Au4InSn2Sb (Pmm2)

This crystal was modelled from Au4In3Sb (Pmm2; itself a constructed crystal) by replacing 66.7% of the In by Sn in an ordered pattern.

Our DFT code relaxed the cell in r2SCAN, with our DFT code's soft PAW datasets, plane waves to 500 eV, Gaussian smearing of 0.1 eV. A copy was also relaxed with the hybrid HSE06 (our DFT code), PBEsol (our DFT code) and the machine-learned potential PET-OMat-S.

Computing times, on virtual CPUs of a shared AMD EPYC server
Method | k-points | One run
r2SCAN (our DFT code) | 10×9×4 | 2.8 min on 1 CPU
r2SCAN (GPAW) | 10×9×4 | not given
PBEsol (our DFT code) | 10×9×4 | 1.7 min on 1 CPU
r2SCAN+D3(BJ)-ATM (our DFT code) | 10×9×4 | 1.7 min on 1 CPU
HSE06 (our DFT code) | 8×7×3 | 85 s on 6 CPUs
PET-OMat-S | n/a | under 1 s on 1 CPU
One run is the wall time to compute the 8-atom cell from scratch, at fixed geometry with those k-points, plus any analysis of its bands, orbitals and charges, which differs between methods.

A machine-learned potential finds that this structure, once disturbed, distorts and gains at least 10 meV per atom. HSE06 tends to make a metal's bands too wide and its moments too large, so a GGA is often nearer to measurement. The density of states is a broadened average over interpolated bands, and can be 20% or more from the value at the Fermi level itself.

The crystal is orthorhombic (Pmm2). Its primitive cell in extended XYZ format, in Å:
8
Lattice="3.9967 0 0 0 4.0628 0 0 0 10.8402" pbc="T T T"
Sn 0 0 7.919
Sn 1.998 0 2.591
In 0 2.031 4.901
Sb 1.998 2.031 10.274
Au 0 0 10.739
Au 0 2.031 2.082
Au 1.998 0 5.373
Au 1.998 2.031 7.471

Formation energy (eV/atom): r2SCAN gives −0.094, HSE06 gives −0.091, PBEsol gives −0.154, PET-OMat-S gives −0.154
Volume per atom (Å³): r2SCAN gives 22.00, HSE06 gives 21.91, PBEsol gives 21.39, PET-OMat-S gives 22.67
Density of states within 0.4 eV of E_F (states/eV per atom): r2SCAN gives 0.40, HSE06 gives 0.35, PBEsol gives 0.42

It has no band gap in r2SCAN. It has none in HSE06 either.

At 0 K, PBEsol finds a vibration that is very soft or unstable.